Relaxed structures: Hf2Ga2Al

One point defect at a time was put into Hf2Ga2Al: Ga-on-Al antisite; Al-on-Hf antisite; N interstitial. The perfect cell has 30 atoms. Its lattice was held, and the atoms relaxed.

Hf2Ga2Al (Fdd2), relaxed in PBEsol:
{"group": "Fdd2", "cell": {"a": 9.309, "b": 13.791, "c": 5.362}, "sites": [["Al", "8a", 0, 0, 0.1539], ["Ga", "16b", 0.0703, 0.1186, 0.5133], ["Hf", "16b", 0.0721, 0.198, 0.9991]]}

Hf2Ga2Al (Fdd2), relaxed in r2SCAN+rVV10:
{"group": "Fdd2", "cell": {"a": 9.313, "b": 13.867, "c": 5.364}, "sites": [["Al", "8a", 0, 0, 0.1592], ["Ga", "16b", 0.0707, 0.1196, 0.5114], ["Hf", "16b", 0.0737, 0.1981, 0.9983]]}

A neutral Ga-on-Al antisite in Hf2Ga2Al (Fdd2), 30-atom cell, relaxed in r2SCAN:
30
Lattice="-4.6699 -6.9554 0 -4.6699 6.9554 0 -4.6699 0 -8.0684" pbc="T T T"
Hf -10.025 -4.203 -8.064
Hf -8.655 4.203 -8.064
Al -7.005 -3.478 -7.582
Ga -11.013 -1.819 -6.781
Ga -7.667 1.819 -6.781
Hf -6.322 -0.72 -6.733
Hf -12.358 0.72 -6.733
Al -9.34 0 -6.242
Hf -8.656 -2.76 -5.373
Ga -5.326 1.64 -5.429
Hf -10.024 2.76 -5.373
Ga -8.684 5.315 -5.429
Al -7.005 3.478 -4.889
Ga -7.67 -5.148 -4.108
Ga -6.34 -1.808 -4.108
Hf -10.98 -0.721 -4.029
Hf -7.7 0.721 -4.029
Ga -4.67 0 -3.444
Ga -5.334 -5.292 -2.756
Ga -8.676 -1.663 -2.756
Hf -3.988 -2.76 -2.688
Hf -5.352 2.76 -2.688
Al -7.005 -3.478 -2.207
Ga -7.662 1.814 -1.412
Ga -6.348 5.141 -1.412
Hf -6.332 -0.73 -1.324
Hf -3.008 0.73 -1.324
Al -9.34 0 -0.865
Ga -4.01 -1.665 -0.067
Ga -5.329 1.665 -0.067

A neutral Ga-on-Al antisite in Hf2Ga2Al (Fdd2), 30-atom cell, relaxed in PBEsol:
30
Lattice="-4.6544 -6.8953 0 -4.6544 6.8953 0 -4.6544 0 -8.0435" pbc="T T T"
Hf -9.977 -4.167 -8.042
Hf -8.64 4.167 -8.042
Al -6.982 -3.448 -7.527
Ga -10.981 -1.817 -6.771
Ga -7.637 1.817 -6.771
Hf -6.316 -0.715 -6.716
Hf -12.301 0.715 -6.716
Al -9.309 0 -6.192
Hf -8.643 -2.736 -5.359
Ga -5.303 1.61 -5.423
Hf -9.975 2.736 -5.359
Ga -8.66 5.285 -5.423
Al -6.982 3.448 -4.846
Ga -7.64 -5.09 -4.106
Ga -6.324 -1.805 -4.106
Hf -10.96 -0.716 -4.019
Hf -7.657 0.716 -4.019
Ga -4.654 0 -3.41
Ga -5.311 -5.26 -2.758
Ga -8.652 -1.635 -2.758
Hf -3.99 -2.732 -2.684
Hf -5.319 2.732 -2.684
Al -6.982 -3.448 -2.172
Ga -7.633 1.815 -1.418
Ga -6.331 5.081 -1.418
Hf -6.324 -0.722 -1.325
Hf -2.985 0.722 -1.325
Al -9.309 0 -0.835
Ga -4.002 -1.637 -0.076
Ga -5.307 1.637 -0.076

A neutral Ga-on-Al antisite in Hf2Ga2Al (Fdd2), 30-atom cell, relaxed in r2SCAN+rVV10:
30
Lattice="-4.6564 -6.9335 0 -4.6564 6.9335 0 -4.6564 0 -8.046" pbc="T T T"
Hf -9.996 -4.19 -8.041
Hf -8.629 4.19 -8.041
Al -6.985 -3.467 -7.56
Ga -10.981 -1.814 -6.763
Ga -7.645 1.814 -6.763
Hf -6.303 -0.718 -6.714
Hf -12.322 0.718 -6.714
Al -9.313 0 -6.223
Hf -8.63 -2.752 -5.358
Ga -5.31 1.634 -5.415
Hf -9.995 2.752 -5.358
Ga -8.659 5.299 -5.415
Al -6.985 3.467 -4.875
Ga -7.647 -5.131 -4.097
Ga -6.322 -1.803 -4.097
Hf -10.949 -0.719 -4.017
Hf -7.677 0.719 -4.017
Ga -4.656 0 -3.438
Ga -5.318 -5.276 -2.749
Hf -3.976 -2.751 -2.68
Ga -8.651 -1.657 -2.749
Hf -5.336 2.751 -2.68
Al -6.985 -3.467 -2.2
Ga -7.639 1.81 -1.409
Ga -6.33 5.124 -1.409
Hf -6.312 -0.726 -1.321
Hf -3 0.726 -1.321
Al -9.313 0 -0.862
Ga -3.999 -1.659 -0.067
Ga -5.314 1.659 -0.067

A neutral Al-on-Hf antisite in Hf2Ga2Al (Fdd2), 30-atom cell, relaxed in r2SCAN:
30
Lattice="-4.6699 -6.9554 0 -4.6699 6.9554 0 -4.6699 0 -8.0684" pbc="T T T"
Hf -10.015 -4.182 -8.057
Al -6.945 -3.467 -7.5
Ga -11.04 -1.803 -6.783
Ga -7.646 1.806 -6.813
Hf -6.344 -0.68 -6.711
Hf -12.341 0.746 -6.686
Al -9.326 -0.014 -6.271
Ga -8.718 5.286 -5.461
Hf -8.704 -2.73 -5.371
Ga -5.322 1.678 -5.44
Al -9.889 2.655 -5.31
Al -6.961 3.494 -4.916
Ga -7.643 -5.129 -4.108
Ga -6.372 -1.836 -4.107
Hf -11.004 -0.758 -4.044
Hf -7.721 0.727 -4.023
Al -4.698 -0.007 -3.565
Ga -5.345 -5.316 -2.723
Hf -4 -2.765 -2.703
Ga -8.683 -1.65 -2.734
Hf -5.367 2.782 -2.697
Al -7.032 -3.474 -2.167
Hf -3.022 0.73 -1.354
Ga -7.669 1.842 -1.392
Ga -6.363 5.142 -1.395
Hf -6.34 -0.725 -1.33
Al -9.32 0.001 -0.821
Ga -3.995 -1.681 -0.088
Ga -5.33 1.648 -0.114
Hf -3.996 4.202 -0.006

A neutral Al-on-Hf antisite in Hf2Ga2Al (Fdd2), 30-atom cell, relaxed in PBEsol:
30
Lattice="-4.6544 -6.8953 0 -4.6544 6.8953 0 -4.6544 0 -8.0435" pbc="T T T"
Hf -9.968 -4.146 -8.038
Al -6.908 -3.435 -7.421
Ga -11.011 -1.803 -6.775
Ga -7.616 1.807 -6.807
Hf -6.343 -0.673 -6.696
Hf -12.285 0.743 -6.672
Al -9.295 -0.012 -6.231
Ga -8.693 5.261 -5.458
Hf -8.698 -2.701 -5.357
Ga -5.302 1.65 -5.436
Al -9.824 2.631 -5.269
Al -6.937 3.464 -4.871
Ga -7.616 -5.069 -4.108
Ga -6.355 -1.837 -4.114
Hf -10.985 -0.75 -4.039
Hf -7.679 0.721 -4.016
Al -4.685 -0.007 -3.523
Ga -5.321 -5.295 -2.713
Hf -4.004 -2.74 -2.701
Ga -8.661 -1.619 -2.736
Hf -5.333 2.755 -2.695
Al -7.006 -3.444 -2.141
Hf -3 0.724 -1.354
Ga -7.639 1.846 -1.395
Ga -6.35 5.078 -1.401
Hf -6.334 -0.72 -1.331
Al -9.288 -0.002 -0.786
Ga -3.985 -1.659 -0.1
Ga -5.311 1.62 -0.133
Hf -3.999 4.166 -0.016

A neutral Al-on-Hf antisite in Hf2Ga2Al (Fdd2), 30-atom cell, relaxed in r2SCAN+rVV10:
30
Lattice="-4.6564 -6.9335 0 -4.6564 6.9335 0 -4.6564 0 -8.046" pbc="T T T"
Hf -9.985 -4.169 -8.034
Al -6.926 -3.456 -7.481
Ga -11.007 -1.799 -6.765
Ga -7.625 1.801 -6.794
Hf -6.325 -0.678 -6.692
Hf -12.306 0.743 -6.668
Al -9.3 -0.013 -6.252
Hf -8.678 -2.722 -5.356
Ga -5.307 1.672 -5.425
Ga -8.691 5.271 -5.446
Al -9.865 2.655 -5.298
Al -6.942 3.482 -4.901
Ga -7.62 -5.111 -4.097
Ga -6.353 -1.832 -4.096
Hf -10.972 -0.755 -4.031
Hf -7.698 0.723 -4.012
Al -4.684 -0.007 -3.554
Ga -5.329 -5.3 -2.718
Hf -3.988 -2.756 -2.694
Ga -8.658 -1.644 -2.727
Hf -5.351 2.773 -2.688
Al -7.012 -3.463 -2.16
Hf -3.013 0.727 -1.35
Ga -7.646 1.836 -1.389
Ga -6.344 5.125 -1.392
Hf -6.321 -0.723 -1.326
Al -9.294 0.001 -0.819
Ga -3.983 -1.675 -0.087
Ga -5.314 1.641 -0.114
Hf -3.984 4.188 -0.005

A neutral N interstitial in Hf2Ga2Al (Fdd2), 30-atom cell, relaxed in r2SCAN:
31
Lattice="-4.6699 -6.9554 0 -4.6699 6.9554 0 -4.6699 0 -8.0684" pbc="T T T"
Hf -9.947 -4.219 -8.043
Hf -8.782 4.236 -7.985
Al -7.072 -3.581 -7.802
Ga -10.992 -1.841 -6.782
Ga -7.679 1.891 -6.804
Hf -6.277 -0.597 -6.727
Hf -12.374 0.671 -6.727
N -6.021 -2.641 -6.505
Al -9.291 -0.031 -6.28
Hf -8.511 -2.746 -5.437
Ga -5.281 1.723 -5.396
Hf -10.008 2.705 -5.387
Ga -8.58 5.369 -5.326
Al -6.966 3.487 -4.864
Ga -7.636 -5.117 -4.087
Hf -7.669 0.697 -4.055
Ga -6.306 -1.778 -3.963
Hf -10.916 -0.676 -4.038
Al -4.653 0.045 -3.498
Ga -8.662 -1.684 -2.768
Ga -5.315 -5.278 -2.733
Hf -3.98 -2.771 -2.698
Hf -5.336 2.776 -2.629
Al -7.019 -3.485 -2.108
Ga -7.663 1.731 -1.496
Ga -6.357 5.181 -1.501
Hf -6.319 -0.746 -1.298
Hf -2.985 0.728 -1.332
Al -9.327 -0.02 -0.891
Ga -4.002 -1.667 -0.114
Ga -5.326 1.597 -0.096

A neutral N interstitial in Hf2Ga2Al (Fdd2), 30-atom cell, relaxed in PBEsol:
31
Lattice="-4.6544 -6.8953 0 -4.6544 6.8953 0 -4.6544 0 -8.0435" pbc="T T T"
Hf -9.901 -4.186 -8.024
Hf -8.772 4.205 -7.963
Al -7.051 -3.556 -7.759
Ga -10.961 -1.844 -6.773
Ga -7.649 1.899 -6.793
Hf -6.273 -0.576 -6.719
Hf -12.319 0.668 -6.709
N -5.979 -2.601 -6.465
Al -9.261 -0.033 -6.232
Hf -8.487 -2.724 -5.43
Ga -5.258 1.698 -5.387
Hf -9.964 2.669 -5.369
Ga -8.571 5.33 -5.325
Al -6.941 3.457 -4.815
Ga -7.608 -5.063 -4.081
Ga -6.286 -1.785 -3.972
Hf -10.901 -0.678 -4.031
Hf -7.626 0.694 -4.048
Al -4.638 0.041 -3.456
Ga -8.637 -1.655 -2.777
Ga -5.296 -5.248 -2.735
Hf -3.98 -2.745 -2.692
Hf -5.304 2.749 -2.623
Al -7 -3.455 -2.07
Ga -7.634 1.727 -1.508
Ga -6.339 5.124 -1.502
Hf -6.313 -0.743 -1.3
Hf -2.961 0.724 -1.331
Al -9.292 -0.019 -0.864
Ga -3.99 -1.637 -0.121
Ga -5.302 1.57 -0.1

A neutral N interstitial in Hf2Ga2Al (Fdd2), 30-atom cell, relaxed in r2SCAN+rVV10:
31
Lattice="-4.6564 -6.9335 0 -4.6564 6.9335 0 -4.6564 0 -8.046" pbc="T T T"
Hf -9.919 -4.205 -8.021
Hf -8.756 4.223 -7.963
Al -7.051 -3.569 -7.778
Ga -10.961 -1.837 -6.765
Ga -7.657 1.888 -6.786
Hf -6.26 -0.589 -6.71
Hf -12.337 0.669 -6.708
N -6.003 -2.629 -6.478
Al -9.264 -0.031 -6.262
Hf -8.485 -2.737 -5.422
Ga -5.265 1.717 -5.382
Hf -9.977 2.691 -5.369
Ga -8.559 5.35 -5.315
Al -6.945 3.476 -4.849
Ga -7.614 -5.101 -4.076
Ga -6.287 -1.776 -3.957
Hf -10.886 -0.676 -4.027
Hf -7.646 0.694 -4.043
Al -4.639 0.044 -3.489
Ga -8.637 -1.677 -2.762
Ga -5.299 -5.263 -2.726
Hf -3.969 -2.763 -2.691
Hf -5.32 2.768 -2.622
Al -6.999 -3.474 -2.102
Ga -7.64 1.727 -1.492
Ga -6.338 5.163 -1.495
Hf -6.3 -0.743 -1.295
Hf -2.977 0.725 -1.329
Al -9.299 -0.02 -0.888
Ga -3.99 -1.66 -0.114
Ga -5.31 1.593 -0.095
